Relaxed structures from a DFT study of SiC (F-43m); in tension along [100]

They can include metastable forms, forms that only their symmetry keeps from distorting, and reference structures, such as a clean host or a free molecule. Many lattices were held, and may come from another functional.

The crystal (SiC), relaxed in r2SCAN with its tensile strain held at 1% and its other strains free:
{"group": "I-4m2", "cell": {"a": 3.072, "c": 4.398}, "sites": [["C", "2d", 0, 0.5, 0.75], ["Si", "2a", 0, 0, 0]]}

The crystal (SiC), relaxed in r2SCAN with its tensile strain held at 2.5% and its other strains free:
{"group": "I-4m2", "cell": {"a": 3.062, "c": 4.464}, "sites": [["C", "2d", 0, 0.5, 0.75], ["Si", "2a", 0, 0, 0]]}

The crystal (SiC), relaxed in r2SCAN with its tensile strain held at 5% and its other strains free:
{"group": "I-4m2", "cell": {"a": 3.047, "c": 4.573}, "sites": [["C", "2d", 0, 0.5, 0.75], ["Si", "2a", 0, 0, 0]]}

The crystal (SiC), relaxed in r2SCAN with its tensile strain held at 7.5% and its other strains free:
{"group": "I-4m2", "cell": {"a": 3.035, "c": 4.682}, "sites": [["C", "2d", 0, 0.5, 0.75], ["Si", "2a", 0, 0, 0]]}

The crystal (SiC), relaxed in r2SCAN with its tensile strain held at 10% and its other strains free:
{"group": "I-4m2", "cell": {"a": 3.026, "c": 4.79}, "sites": [["C", "2d", 0, 0.5, 0.75], ["Si", "2a", 0, 0, 0]]}

The crystal (SiC), relaxed in r2SCAN with its tensile strain held at 12.5% and its other strains free:
{"group": "I-4m2", "cell": {"a": 3.019, "c": 4.899}, "sites": [["C", "2d", 0, 0.5, 0.75], ["Si", "2a", 0, 0, 0]]}

The crystal (SiC), relaxed in r2SCAN with its tensile strain held at 15% and its other strains free:
{"group": "I-4m2", "cell": {"a": 3.014, "c": 5.008}, "sites": [["C", "2d", 0, 0.5, 0.75], ["Si", "2a", 0, 0, 0]]}

The crystal (SiC), relaxed in r2SCAN with its tensile strain held at 17.5% and its other strains free:
{"group": "I-4m2", "cell": {"a": 3.009, "c": 5.117}, "sites": [["C", "2d", 0, 0.5, 0.75], ["Si", "2a", 0, 0, 0]]}

The crystal (SiC), relaxed in r2SCAN with its tensile strain held at 20% and its other strains free:
{"group": "I-4m2", "cell": {"a": 3.009, "c": 5.226}, "sites": [["C", "2d", 0, 0.5, 0.75], ["Si", "2a", 0, 0, 0]]}

The crystal (SiC), relaxed in r2SCAN with its tensile strain held at 22.5% and its other strains free:
{"group": "I-4m2", "cell": {"a": 3.011, "c": 5.335}, "sites": [["C", "2d", 0, 0.5, 0.75], ["Si", "2a", 0, 0, 0]]}

The crystal (SiC), relaxed in r2SCAN with its tensile strain held at 25% and its other strains free:
{"group": "I-4m2", "cell": {"a": 3.015, "c": 5.444}, "sites": [["C", "2d", 0, 0.5, 0.75], ["Si", "2a", 0, 0, 0]]}

The crystal (SiC), relaxed in r2SCAN with its tensile strain held at 27.5% and its other strains free:
{"group": "I-4m2", "cell": {"a": 3.023, "c": 5.553}, "sites": [["C", "2d", 0, 0.5, 0.75], ["Si", "2a", 0, 0, 0]]}

The crystal (SiC), relaxed in r2SCAN with its tensile strain held at 30% and its other strains free:
{"group": "I-4m2", "cell": {"a": 3.032, "c": 5.661}, "sites": [["C", "2d", 0, 0.5, 0.75], ["Si", "2a", 0, 0, 0]]}

The crystal (SiC), relaxed in r2SCAN with its tensile strain held at 32.5% and its other strains free:
{"group": "I-4m2", "cell": {"a": 3.04, "c": 5.77}, "sites": [["C", "2d", 0, 0.5, 0.75], ["Si", "2a", 0, 0, 0]]}

The crystal (SiC), relaxed in r2SCAN with its tensile strain held at 37.5% and its other strains free:
{"group": "I-4m2", "cell": {"a": 3.048, "c": 5.988}, "sites": [["C", "2d", 0, 0.5, 0.75], ["Si", "2a", 0, 0, 0]]}

The crystal (SiC), relaxed in r2SCAN with its tensile strain held at 40% and its other strains free:
{"group": "I-4m2", "cell": {"a": 3.036, "c": 6.097}, "sites": [["C", "2d", 0, 0.5, 0.75], ["Si", "2a", 0, 0, 0]]}

The crystal (SiC), relaxed in r2SCAN with its tensile strain held at 35% and its other strains free:
{"group": "I-4m2", "cell": {"a": 3.042, "c": 5.879}, "sites": [["C", "2d", 0, 0.5, 0.75], ["Si", "2a", 0, 0, 0]]}

The crystal (SiC), relaxed in PBEsol with its tensile strain held at 1% and its other strains free:
{"group": "I-4m2", "cell": {"a": 3.075, "c": 4.403}, "sites": [["C", "2d", 0, 0.5, 0.75], ["Si", "2a", 0, 0, 0]]}

The crystal (SiC), relaxed in PBEsol with its tensile strain held at 2.5% and its other strains free:
{"group": "I-4m2", "cell": {"a": 3.064, "c": 4.468}, "sites": [["C", "2d", 0, 0.5, 0.75], ["Si", "2a", 0, 0, 0]]}

The crystal (SiC), relaxed in PBEsol with its tensile strain held at 5% and its other strains free:
{"group": "I-4m2", "cell": {"a": 3.047, "c": 4.577}, "sites": [["C", "2d", 0, 0.5, 0.75], ["Si", "2a", 0, 0, 0]]}

The crystal (SiC), relaxed in PBEsol with its tensile strain held at 7.5% and its other strains free:
{"group": "I-4m2", "cell": {"a": 3.034, "c": 4.686}, "sites": [["C", "2d", 0, 0.5, 0.75], ["Si", "2a", 0, 0, 0]]}

The crystal (SiC), relaxed in PBEsol with its tensile strain held at 10% and its other strains free:
{"group": "I-4m2", "cell": {"a": 3.023, "c": 4.795}, "sites": [["C", "2d", 0, 0.5, 0.75], ["Si", "2a", 0, 0, 0]]}

The crystal (SiC), relaxed in PBEsol with its tensile strain held at 12.5% and its other strains free:
{"group": "I-4m2", "cell": {"a": 3.015, "c": 4.904}, "sites": [["C", "2d", 0, 0.5, 0.75], ["Si", "2a", 0, 0, 0]]}

The crystal (SiC), relaxed in PBEsol with its tensile strain held at 15% and its other strains free:
{"group": "I-4m2", "cell": {"a": 3.009, "c": 5.013}, "sites": [["C", "2d", 0, 0.5, 0.75], ["Si", "2a", 0, 0, 0]]}

The crystal (SiC), relaxed in PBEsol with its tensile strain held at 17.5% and its other strains free:
{"group": "I-4m2", "cell": {"a": 3.005, "c": 5.122}, "sites": [["C", "2d", 0, 0.5, 0.75], ["Si", "2a", 0, 0, 0]]}

The crystal (SiC), relaxed in PBEsol with its tensile strain held at 20% and its other strains free:
{"group": "I-4m2", "cell": {"a": 3.001, "c": 5.231}, "sites": [["C", "2d", 0, 0.5, 0.75], ["Si", "2a", 0, 0, 0]]}

The crystal (SiC), relaxed in PBEsol with its tensile strain held at 22.5% and its other strains free:
{"group": "I-4m2", "cell": {"a": 3.001, "c": 5.34}, "sites": [["C", "2d", 0, 0.5, 0.75], ["Si", "2a", 0, 0, 0]]}

The crystal (SiC), relaxed in PBEsol with its tensile strain held at 25% and its other strains free:
{"group": "I-4m2", "cell": {"a": 3.004, "c": 5.449}, "sites": [["C", "2d", 0, 0.5, 0.75], ["Si", "2a", 0, 0, 0]]}

The crystal (SiC), relaxed in PBEsol with its tensile strain held at 27.5% and its other strains free:
{"group": "I-4m2", "cell": {"a": 3.008, "c": 5.558}, "sites": [["C", "2d", 0, 0.5, 0.75], ["Si", "2a", 0, 0, 0]]}

The crystal (SiC), relaxed in PBEsol with its tensile strain held at 30% and its other strains free:
{"group": "I-4m2", "cell": {"a": 3.014, "c": 5.667}, "sites": [["C", "2d", 0, 0.5, 0.75], ["Si", "2a", 0, 0, 0]]}

The crystal (SiC), relaxed in PBEsol with its tensile strain held at 35% and its other strains free:
{"group": "I-4m2", "cell": {"a": 3.01, "c": 5.885}, "sites": [["C", "2d", 0, 0.5, 0.75], ["Si", "2a", 0, 0, 0]]}

The crystal (SiC), relaxed in PBEsol with its tensile strain held at 37.5% and its other strains free:
{"group": "I-4m2", "cell": {"a": 2.997, "c": 5.994}, "sites": [["C", "2d", 0, 0.5, 0.75], ["Si", "2a", 0, 0, 0]]}

The crystal (SiC), relaxed in PBEsol with its tensile strain held at 32.5% and its other strains free:
{"group": "I-4m2", "cell": {"a": 3.013, "c": 5.776}, "sites": [["C", "2d", 0, 0.5, 0.75], ["Si", "2a", 0, 0, 0]]}

The crystal (SiC), relaxed in RPBE with its tensile strain held at 1% and its other strains free:
{"group": "I-4m2", "cell": {"a": 3.103, "c": 4.443}, "sites": [["C", "2d", 0, 0.5, 0.75], ["Si", "2a", 0, 0, 0]]}

The crystal (SiC), relaxed in RPBE with its tensile strain held at 2.5% and its other strains free:
{"group": "I-4m2", "cell": {"a": 3.093, "c": 4.509}, "sites": [["C", "2d", 0, 0.5, 0.75], ["Si", "2a", 0, 0, 0]]}

The crystal (SiC), relaxed in RPBE with its tensile strain held at 5% and its other strains free:
{"group": "I-4m2", "cell": {"a": 3.078, "c": 4.619}, "sites": [["C", "2d", 0, 0.5, 0.75], ["Si", "2a", 0, 0, 0]]}

The crystal (SiC), relaxed in RPBE with its tensile strain held at 7.5% and its other strains free:
{"group": "I-4m2", "cell": {"a": 3.066, "c": 4.729}, "sites": [["C", "2d", 0, 0.5, 0.75], ["Si", "2a", 0, 0, 0]]}

The crystal (SiC), relaxed in RPBE with its tensile strain held at 10% and its other strains free:
{"group": "I-4m2", "cell": {"a": 3.056, "c": 4.839}, "sites": [["C", "2d", 0, 0.5, 0.75], ["Si", "2a", 0, 0, 0]]}

The crystal (SiC), relaxed in RPBE with its tensile strain held at 12.5% and its other strains free:
{"group": "I-4m2", "cell": {"a": 3.049, "c": 4.949}, "sites": [["C", "2d", 0, 0.5, 0.75], ["Si", "2a", 0, 0, 0]]}

The crystal (SiC), relaxed in RPBE with its tensile strain held at 15% and its other strains free:
{"group": "I-4m2", "cell": {"a": 3.044, "c": 5.058}, "sites": [["C", "2d", 0, 0.5, 0.75], ["Si", "2a", 0, 0, 0]]}

The crystal (SiC), relaxed in RPBE with its tensile strain held at 17.5% and its other strains free:
{"group": "I-4m2", "cell": {"a": 3.04, "c": 5.168}, "sites": [["C", "2d", 0, 0.5, 0.75], ["Si", "2a", 0, 0, 0]]}

The crystal (SiC), relaxed in RPBE with its tensile strain held at 20% and its other strains free:
{"group": "I-4m2", "cell": {"a": 3.04, "c": 5.278}, "sites": [["C", "2d", 0, 0.5, 0.75], ["Si", "2a", 0, 0, 0]]}

The crystal (SiC), relaxed in RPBE with its tensile strain held at 22.5% and its other strains free:
{"group": "I-4m2", "cell": {"a": 3.042, "c": 5.388}, "sites": [["C", "2d", 0, 0.5, 0.75], ["Si", "2a", 0, 0, 0]]}

The crystal (SiC), relaxed in RPBE with its tensile strain held at 25% and its other strains free:
{"group": "I-4m2", "cell": {"a": 3.046, "c": 5.498}, "sites": [["C", "2d", 0, 0.5, 0.75], ["Si", "2a", 0, 0, 0]]}

The crystal (SiC), relaxed in RPBE with its tensile strain held at 27.5% and its other strains free:
{"group": "I-4m2", "cell": {"a": 3.055, "c": 5.608}, "sites": [["C", "2d", 0, 0.5, 0.75], ["Si", "2a", 0, 0, 0]]}

The crystal (SiC), relaxed in RPBE with its tensile strain held at 30% and its other strains free:
{"group": "I-4m2", "cell": {"a": 3.063, "c": 5.718}, "sites": [["C", "2d", 0, 0.5, 0.75], ["Si", "2a", 0, 0, 0]]}

The crystal (SiC), relaxed in RPBE with its tensile strain held at 35% and its other strains free:
{"group": "I-4m2", "cell": {"a": 3.071, "c": 5.938}, "sites": [["C", "2d", 0, 0.5, 0.75], ["Si", "2a", 0, 0, 0]]}

The crystal (SiC), relaxed in RPBE with its tensile strain held at 37.5% and its other strains free:
{"group": "I-4m2", "cell": {"a": 3.063, "c": 6.048}, "sites": [["C", "2d", 0, 0.5, 0.75], ["Si", "2a", 0, 0, 0]]}

The crystal (SiC), relaxed in RPBE with its tensile strain held at 40% and its other strains free:
{"group": "I-4m2", "cell": {"a": 3.05, "c": 6.158}, "sites": [["C", "2d", 0, 0.5, 0.75], ["Si", "2a", 0, 0, 0]]}

The crystal (SiC), relaxed in RPBE with its tensile strain held at 32.5% and its other strains free:
{"group": "I-4m2", "cell": {"a": 3.066, "c": 5.828}, "sites": [["C", "2d", 0, 0.5, 0.75], ["Si", "2a", 0, 0, 0]]}
